Relaxed structures: amorphous Sn39Ga23In21Mg17 oxide

A learned potential made each cell by melting and quenching, and DFT then relaxed it at 0 K.

A cell of the glass, with its volume free (Ga8In8Mg7O61Sn15), relaxed in r2SCAN+rVV10:
99
Lattice="10.8264 0 0 0 10.8264 0 0 0 10.8264" pbc="T T T"
In 8.027 6.338 0.151
In 1.575 7.494 0.191
O 6.841 8.024 0.247
Sn 1.802 0.288 0.314
O 2.405 2.273 0.362
O 8.599 0.679 0.469
O 3.68 7.345 0.592
O 6.214 5.41 0.882
O 10.075 2.868 1.197
O 9.433 8.599 1.17
O 5.332 2.525 1.424
In 4.194 9.166 1.391
Mg 10.426 4.787 1.456
O 0.091 10.799 1.623
O 5.986 10.107 1.765
Mg 7.576 8.968 1.859
O 8.908 5.822 1.956
O 2.585 10.283 2.008
In 3.358 2.911 2.226
O 1.325 7.541 2.229
Sn 9.422 1.233 2.253
Sn 6.05 1.031 2.615
O 3.706 4.913 2.665
In 5.545 6.09 2.698
O 0.905 4.754 2.847
Sn 10.701 8.98 2.763
Ga 2.265 6.083 2.974
O 7.684 2.088 3.079
O 8.8 10.25 3.237
O 1.764 2.144 3.258
O 7.154 7.678 3.287
O 4.071 7.448 3.402
O 4.265 1.196 3.455
Mg 2.226 0.288 3.815
Sn 8.588 6.277 3.924
O 10.147 1.544 4.082
Sn 0.345 3.285 4.065
O 6.842 5.156 4.116
O 10.152 7.531 4.086
O 0.912 9.681 4.289
O 9.361 4.318 4.441
O 6.467 0.014 4.519
Ga 8.547 0.403 4.884
O 2.086 6.191 4.857
Sn 7.502 3.462 4.986
Mg 7.098 8.756 5.034
O 5.617 2.905 5.208
Sn 3.882 7.155 5.396
Sn 4.958 1.089 5.457
O 3.019 0.731 5.632
In 0.774 7.996 5.611
O 8.361 1.924 5.944
O 1.007 3.296 5.949
O 8.293 7.091 5.875
O 5.719 7.574 5.87
O 2.758 8.482 6.223
O 8.373 9.928 6.212
Sn 2.042 4.883 6.552
O 3.881 5.597 6.752
O 7.594 4.532 6.854
O 0.415 5.995 6.9
O 0.271 0.868 7.084
Mg 10.003 2.432 7.088
Sn 6.793 6.438 7.122
O 5.525 0.369 7.227
Ga 2.101 0.961 7.167
Mg 9.066 8.367 7.418
O 0.141 8.62 7.447
In 7.638 0.151 7.927
O 7.28 8.144 8.08
Mg 2.73 8.57 8.147
O 3.262 1.964 8.295
Ga 0.249 10.273 8.347
O 2.17 10.381 8.37
O 8.574 1.881 8.464
O 1.815 4.276 8.499
Ga 8.236 4.387 8.579
O 10.079 3.774 8.682
O 4.559 8.167 8.797
Sn 0.25 5.64 8.863
O 6.216 5.618 8.909
O 9.014 6.162 9.037
O 2.066 6.907 9.05
O 9.291 9.877 8.994
Sn 4.74 0.714 9.088
O 5.777 2.358 9.346
Ga 6.21 8.634 9.469
O 6.388 10.459 9.549
Ga 2.782 3.19 9.609
In 4.183 6.293 9.565
O 0.239 0.968 9.91
Sn 9.476 2.252 10.177
O 3.996 4.379 10.333
O 7.965 3.836 10.357
O 0.84 9.365 10.426
O 3.732 10.624 10.543
Sn 5.911 3.713 10.722
O 0.377 5.746 10.824
Ga 9.808 9.997 10.796

A cell of the glass, with its volume free (Ga10In8Mg6O63Sn15), relaxed in r2SCAN+rVV10:
102
Lattice="10.8427 0 0 0 10.8427 0 0 0 10.8427" pbc="T T T"
O 3.834 0.695 0.048
Sn 5.628 10.728 0.184
O 5.347 8.85 0.436
O 1.282 6.922 0.455
O 10.546 0.559 0.841
Sn 2.938 2.514 0.787
O 2.481 4.57 0.821
O 8.134 10.041 0.82
Sn 0.407 4.999 0.948
O 8.495 2.224 1.044
O 9.153 5.002 1.007
Ga 1.238 10.455 1.337
O 8.703 7.718 1.584
O 4.633 3.231 1.714
Sn 6.581 2.601 1.818
O 0.708 3.125 1.849
O 6.062 0.674 1.924
O 0.03 9.045 2.02
Mg 4.083 5.18 2.107
Sn 10.034 1.867 2.229
Sn 7.832 6.101 2.235
O 5.885 6.627 2.224
O 2.309 1.061 2.289
O 2.442 9.371 2.407
Sn 1.382 7.641 2.605
Sn 9.031 9.546 2.557
O 7.031 4.334 2.699
O 0.586 5.772 2.774
O 3.326 6.863 3.067
Ga 5.034 7.737 3.442
O 9.578 0.412 3.518
O 4.875 9.566 3.628
O 9.712 3.148 3.748
O 3.049 4.223 3.73
Sn 3.208 10.693 3.749
O 7.131 2.088 3.812
In 0.982 3.695 3.969
O 7.7 9.277 3.963
In 6.452 0.127 4.135
O 8.641 5.863 4.126
Sn 7.919 3.922 4.486
O 4.591 1.156 4.598
O 0.888 7.725 4.588
In 4.404 3.202 4.915
O 6.016 7.245 4.935
In 2.445 6.11 4.98
O 0.88 1.869 5.053
Mg 9.743 1.667 5.27
O 6.118 4.276 5.441
In 10.166 6.586 5.426
O 0.782 5.032 5.532
O 2.591 10.452 5.65
Mg 7.298 8.494 5.746
O 3.633 7.419 5.954
O 8.746 3.246 6.156
O 3.709 4.832 6.235
Ga 1.842 1.178 6.43
O 6.452 10.26 6.376
Sn 5.323 6.196 6.498
O 9.241 0.339 6.586
O 9.04 8.112 6.688
Mg 4.818 0.663 6.817
O 3.464 2.173 6.765
O 7.325 6.032 6.921
O 6.388 1.901 7.338
O 10.171 5.892 7.445
In 7.222 3.817 7.457
In 3.183 8.665 7.474
In 10.35 9.669 7.532
O 1.173 3.156 7.75
Sn 7.627 0.395 7.792
O 5.323 7.769 7.85
O 1.12 8.457 7.938
O 0.99 0.531 8.003
Sn 3.25 3.805 7.951
O 5.28 4.649 8.183
Ga 0.507 4.829 8.227
O 3.799 10.513 8.239
Sn 8.594 6.701 8.333
O 2.22 5.422 8.595
Ga 0.289 2.088 9.032
O 8.878 10.05 9.016
O 8.154 4.816 9.058
O 9.304 2.127 9.284
Ga 2.562 0.214 9.499
O 3.19 7.798 9.522
O 6.838 0.629 9.702
O 7.326 7.525 9.734
O 9.98 7.688 9.684
O 3.87 3.176 9.78
Sn 5.243 7.58 9.814
Ga 1.1 8.122 9.799
Ga 5.373 4.247 10.016
O 10.784 4.211 9.971
O 1.667 1.753 10.223
Mg 2.833 6.007 10.337
Ga 8.73 3.71 10.423
O 1.528 9.812 10.449
Mg 8.809 0.651 10.53
Ga 8.607 8.564 10.619
O 4.77 5.847 10.731
O 6.773 3.454 10.79

A cell of the glass, with its volume free (Ga8In8Mg7O61Sn15), relaxed in r2SCAN+rVV10:
99
Lattice="10.7035 0 0 0 10.7035 0 0 0 10.7035" pbc="T T T"
O 5.756 2.993 0.223
In 6.366 8.637 0.232
O 2.382 2.292 0.421
Ga 7.652 3.017 0.361
O 2.809 5.136 0.389
O 9.596 9.329 0.521
Sn 0.932 9.408 0.463
Mg 3.793 0.875 0.823
Ga 4.687 4.504 0.82
O 2.69 9.973 1.247
O 8.028 4.777 1.348
Mg 1.255 6.125 1.343
O 7.659 7.433 1.267
Sn 8.926 0.447 1.379
O 10.055 6.585 1.363
O 7.08 10.292 1.415
O 0.248 0.724 1.493
O 0.378 4.1 1.485
O 8.472 2.363 2.037
O 5.297 5.909 1.961
Sn 1.211 2.364 2.099
Ga 9.373 8.181 2.109
O 4.935 8.751 2.181
O 4.87 1.079 2.461
O 3.976 3.854 2.491
O 0.706 8.594 2.462
O 2.648 6.739 2.615
Ga 5.827 10.272 2.746
Sn 9.389 4.053 2.799
Sn 7.046 6.284 2.814
Sn 3.007 8.726 2.842
O 9.215 9.935 3.114
O 2.539 1.961 3.493
Sn 3.967 5.631 3.631
Ga 4.481 2.42 3.716
O 8.425 7.485 3.73
O 0.008 2.887 3.783
O 7.657 4.609 3.82
Ga 0.244 9.739 3.981
O 10.214 5.417 4.177
O 2.135 9.954 4.197
O 6.252 9.715 4.444
O 5.833 6.41 4.474
O 6.4 2.303 4.666
O 3.773 7.944 4.69
Mg 8.261 9.333 4.781
O 4.577 4.138 4.922
O 0.196 0.633 5.051
Sn 2.201 1.041 5.263
O 2.426 5.576 5.331
O 4.191 1.348 5.383
Sn 0.418 4.143 5.446
Sn 6.564 4.118 5.48
O 10.262 8.749 5.492
O 8.033 0.367 5.618
In 9.196 6.695 5.65
Sn 5.607 8.074 5.713
Sn 6.068 0.658 5.893
Ga 9.512 1.29 6.088
O 1.898 2.973 6.077
Ga 2.883 7.209 6.164
O 7.569 8.088 6.3
O 9.583 3.083 6.391
O 7.675 5.329 6.595
In 3.437 4.27 6.843
O 5.178 9.732 6.778
O 10.532 5.501 6.893
O 1.981 0.186 7.049
O 4.568 6.821 7.015
O 5.516 3.894 7.345
O 1.822 8.09 7.31
Sn 0.397 9.607 7.363
O 9.705 0.325 7.684
O 6.517 1.34 7.769
O 9.94 8.182 8.189
Mg 8.051 8.384 8.187
Mg 9.748 3.863 8.255
In 6.563 5.393 8.425
O 2.393 5.48 8.404
In 0.66 6.741 8.484
O 3.244 3.028 8.61
Mg 8.056 0.531 8.743
Mg 5.095 9.909 8.679
In 2.099 1.189 8.901
O 0.569 2.732 8.935
In 5.216 2.406 8.964
O 7.023 9.65 9.185
O 7.698 6.881 9.344
O 1.072 10.16 9.346
O 8.097 4.157 9.494
O 4.149 0.663 9.584
O 10.57 5.217 9.676
In 3.524 6.792 9.717
O 4.655 8.428 9.84
Sn 1.784 3.964 9.857
O 5.098 5.397 9.876
O 8.389 1.448 10.37
O 1.553 7.525 10.459
Sn 8.876 5.907 10.609

A cell of the glass, with its volume free (Ga9In9Mg6O63Sn15), relaxed in r2SCAN+rVV10:
102
Lattice="10.7858 0 0 0 10.7858 0 0 0 10.7858" pbc="T T T"
O 1.884 7.691 0.241
O 7.848 1.856 0.256
O 5.988 4.073 0.347
O 6.847 7.161 0.357
Sn 4.036 1.633 0.499
O 2.155 2.222 0.499
O 8.77 4.706 0.489
O 1.741 4.988 0.637
Ga 5.846 8.784 0.686
Sn 8.688 10.723 0.733
In 2.844 9.466 0.862
Sn 3.192 6.311 1.005
Mg 8.683 6.703 0.965
O 10.303 1.249 1.123
O 4.555 10.599 1.056
Sn 9.097 2.963 1.356
O 4.317 7.938 1.491
O 9.091 8.761 1.592
O 1.17 9.779 1.994
O 4.743 2.569 2.101
O 4.532 5.458 2.241
Mg 0.192 8.108 2.2
Mg 1.091 1.943 2.342
Sn 6.07 4.113 2.401
O 10.62 3.397 2.484
O 9.971 6.393 2.461
O 8.235 0.315 2.616
O 7.179 5.798 2.807
O 6.329 8.936 2.791
O 7.693 3.037 2.867
Sn 0.693 5.069 2.885
O 2.055 6.528 2.864
O 2.699 0.984 2.999
Mg 5.583 7.063 2.96
O 2.282 3.771 3.517
Sn 8.416 9.282 3.473
O 3.324 9.17 3.733
Sn 3.787 2.359 3.93
Ga 5.097 9.891 3.863
Sn 1.594 10.275 3.888
Mg 7.48 1.417 4.037
Mg 3.387 5.335 3.957
Ga 8.636 5.896 3.987
O 10.517 9.046 4.043
O 5.357 0.953 4.306
O 0.455 1.093 4.334
O 5.117 3.919 4.293
O 10.257 5.13 4.642
O 8.193 7.623 4.604
O 4.661 6.649 4.766
O 7.534 10.342 4.914
O 8.735 2.2 5.592
O 7.36 5.308 5.624
In 3.309 8.057 5.659
O 4.992 9.452 5.713
O 1.318 6.922 5.812
O 3.482 1.861 5.892
O 1.819 9.724 5.91
Sn 5.251 5.085 6.071
In 10.704 8.57 6.073
Sn 10.637 1.534 6.16
O 3.269 4.758 6.189
Ga 4.844 0.529 6.255
O 0.96 3.286 6.361
Sn 0.432 5.242 6.456
In 7.393 7.388 6.552
O 9.717 10.546 6.649
Ga 7.885 10.629 6.666
Sn 7.9 3.604 6.775
Ga 2.749 3.148 7.06
O 5.921 3.505 7.091
O 6.441 0.823 7.227
O 9.375 7.392 7.165
O 9.488 4.681 7.291
O 5.584 6.7 7.386
O 1.031 1.061 7.79
O 7.403 9.164 7.828
O 3.991 0.032 7.853
O 2.94 8.031 7.862
Sn 2.158 10.127 7.981
O 0.508 8.903 8.197
O 8.311 2.487 8.396
O 0.964 5.342 8.475
Ga 4.459 7.43 8.688
O 2.996 3.209 8.846
In 9.202 8.692 8.901
O 7.265 4.927 9.004
In 5.827 10.497 8.961
In 1.135 7.22 9.203
In 9.579 4.89 9.352
Sn 6.856 2.947 9.64
O 5.325 1.668 9.765
O 4.886 8.829 9.76
O 9.676 10.462 9.819
In 0.459 1.112 9.941
O 10.761 3.178 9.925
Ga 1.741 3.778 10.023
O 4.302 6.065 9.969
O 9.814 6.996 10.007
O 2.114 10.547 9.964
Ga 6.155 5.726 10.277
O 7.067 9.943 10.64

A cell of the glass, with its volume free (Ga9In7Mg7O61Sn15), relaxed in r2SCAN+rVV10:
99
Lattice="10.6164 0 0 0 10.6164 0 0 0 10.6164" pbc="T T T"
O 4.01 1.277 0.118
O 1.47 6.283 0.104
O 1.905 3.173 0.188
O 8.869 7.357 0.28
O 5.99 9.046 0.425
Mg 5.974 1.188 0.476
O 5.844 6.079 0.608
Ga 3.082 10.405 0.78
O 9.696 1.919 0.965
O 1.424 0.671 1.102
O 7.81 4.503 1.119
O 2.013 8.801 1.07
Mg 7.981 9.027 1.122
O 3.722 4.76 1.262
Mg 3.672 2.817 1.409
In 9.649 5.727 1.562
Ga 0.937 2.448 1.735
O 9.73 9.836 1.737
Ga 6.045 4.534 1.756
Sn 2.203 5.871 1.946
O 7.167 0.361 1.993
O 5.571 2.662 1.955
Sn 5.268 8.415 2.188
O 0.656 4.363 2.279
Ga 0.685 9.06 2.314
O 4.416 10.346 2.33
O 3.682 7.235 2.381
Sn 9.005 0.889 2.766
O 0.677 7.146 2.797
O 7.273 7.91 2.814
O 2.657 2.338 3.031
Sn 5.869 1.241 3.388
O 0.032 1.895 3.417
O 5.732 5.354 3.407
O 9.083 5.392 3.553
O 2.682 5.277 3.759
O 7.699 2.19 3.853
O 1.003 9.703 4.021
Sn 7.384 6.146 4.164
Ga 4.11 6.494 4.181
O 5.193 8.092 4.241
In 0.048 3.942 4.311
O 8.68 10.158 4.338
In 1.857 0.97 4.517
Ga 1.089 7.118 4.673
Mg 7.062 8.98 4.688
In 3.43 3.649 4.797
O 5.063 2.394 4.864
O 5.974 10.554 4.941
O 2.774 7.496 5.271
Ga 7.807 2.964 5.541
O 0.694 5.496 5.499
Mg 3.963 9.022 5.482
O 1.68 2.88 5.612
O 4.282 5.341 5.736
Sn 10.067 9.71 5.654
O 3.385 0.21 5.768
O 7.314 4.748 5.764
O 7.392 7.339 5.758
O 10.455 7.839 5.807
O 9.593 3.068 5.901
O 0.486 0.623 6.209
Sn 5.097 1.009 6.451
O 7.016 1.996 6.913
O 4.565 8.163 7.132
Sn 0.387 2.383 7.215
Ga 0.216 5.964 7.192
Sn 3.589 6.435 7.259
O 8.776 9.672 7.292
Sn 7.241 6.052 7.374
O 4.407 2.441 7.627
O 9.271 6.594 7.912
O 1.69 6.925 7.933
O 0.407 4.257 8.018
O 5.936 10.489 7.99
O 5.322 5.503 8.077
Sn 7.824 0.6 8.296
Mg 6.097 3.304 8.408
O 1.573 1.55 8.637
O 9.566 1.696 8.623
O 2.883 4.581 8.826
O 7.575 4.598 8.806
O 7.08 7.548 8.807
Sn 9.032 8.305 8.967
In 5.21 8.78 9.046
Sn 3.23 2.463 9.238
O 0.288 9.061 9.317
O 3.805 7.138 9.496
O 3.26 9.641 9.616
O 7.081 1.899 9.671
Ga 1.146 4.607 9.745
Sn 1.99 8.056 9.738
O 8.452 10.037 9.904
O 4.97 3.434 10.037
Sn 4.427 5.337 10.031
In 10.588 0.424 10.18
In 8.662 3.22 10.169
Mg 7.521 6.025 10.273
O 10.045 4.71 10.409

A cell of the glass, with its volume free (Ga9In9Mg6O63Sn15), relaxed in r2SCAN+rVV10:
102
Lattice="10.8311 0 0 0 10.8311 0 0 0 10.8311" pbc="T T T"
Sn 5.627 9.786 0.141
Ga 4.034 6.24 0.258
In 4.866 2.896 0.388
O 10.325 8.344 0.402
Sn 1.536 4.049 0.459
Mg 8.076 0.708 0.57
O 7.617 9.613 0.563
O 10.133 0.798 0.708
O 2.375 2.238 0.653
O 3.519 4.497 0.692
Ga 1.104 7.539 0.785
O 6.998 6.905 1.145
O 1.171 5.797 1.453
Sn 8.72 8.237 1.676
O 1.837 10.774 1.709
O 6.159 3.935 1.885
O 4.993 9.344 1.973
O 4.713 1.681 2.139
O 9.263 6.326 2.112
O 8.084 1.871 2.165
O 0.307 3.529 2.154
O 4.224 6.478 2.176
Ga 0.059 10.809 2.158
O 1.796 8.194 2.341
Mg 7.647 5.212 2.43
Ga 10.608 5.247 2.721
In 2.636 1.784 2.769
Ga 9.663 2.552 2.839
O 9.605 9.718 2.814
Ga 6.39 2.078 2.856
Sn 5.711 7.687 2.864
In 3.152 9.576 2.995
O 7.438 8.554 3.27
Mg 2.403 6.714 3.384
O 0.041 1.289 3.489
In 4.822 4.592 3.479
O 2.897 3.624 3.685
O 9.157 4.198 3.718
O 6.491 6.047 3.883
O 2.97 0.345 4.217
O 0.776 5.746 4.209
O 4.503 8.397 4.341
O 7.107 0.444 4.384
O 5.979 3.011 4.401
Sn 8.5 9.763 4.627
O 9.404 7.887 4.756
O 3.556 5.803 4.854
O 1.973 7.953 5.16
Sn 2.058 4.47 5.334
Mg 10.8 1.304 5.403
O 8.8 2.21 5.542
In 7.444 6.905 5.658
Sn 0.152 7.214 5.732
Sn 6.753 1.829 5.822
O 0.543 3.19 5.784
Sn 9.474 4.005 5.874
Sn 3.816 7.538 6.034
O 9.857 10.533 5.962
Mg 3.364 0.102 6.072
O 7.323 8.96 6.122
O 9.155 5.878 6.302
O 1.51 0.705 6.643
O 4.937 1.172 6.585
O 1.046 5.631 6.744
O 5.573 6.568 6.708
O 3.282 3.756 6.801
O 6.782 3.794 6.886
O 3.705 9.266 7.144
O 0.062 8.27 7.412
Sn 0.266 10.276 7.65
O 7.27 1.186 7.744
In 4.943 4.744 7.659
In 1.989 2.51 7.908
O 9.496 3.627 7.941
O 3.186 6.814 7.929
In 7.723 9.713 7.993
Ga 1.632 5.927 8.498
Sn 5.278 0.996 8.581
Sn 7.578 3.138 8.627
O 8.034 7.749 8.947
O 5.839 9.896 8.861
O 9.519 10.123 8.867
O 0.601 1.349 9.017
O 3.352 1.318 8.954
Sn 3.327 8.601 9.034
O 5.55 3.007 9.12
O 1.964 4.247 9.229
O 1.488 9.559 9.174
Ga 9.771 4.928 9.282
O 0.024 6.358 9.349
Mg 9.997 8.163 9.266
O 7.936 4.971 9.647
O 5.191 5.466 9.68
Sn 6.783 6.648 9.953
Ga 10.149 1.976 10.137
O 8.348 2.072 10.055
O 5.091 7.845 10.296
In 2.047 0.411 10.441
O 2.492 7.155 10.369
O 10.496 3.76 10.525
O 3.677 9.94 10.484
O 5.94 0.959 10.677
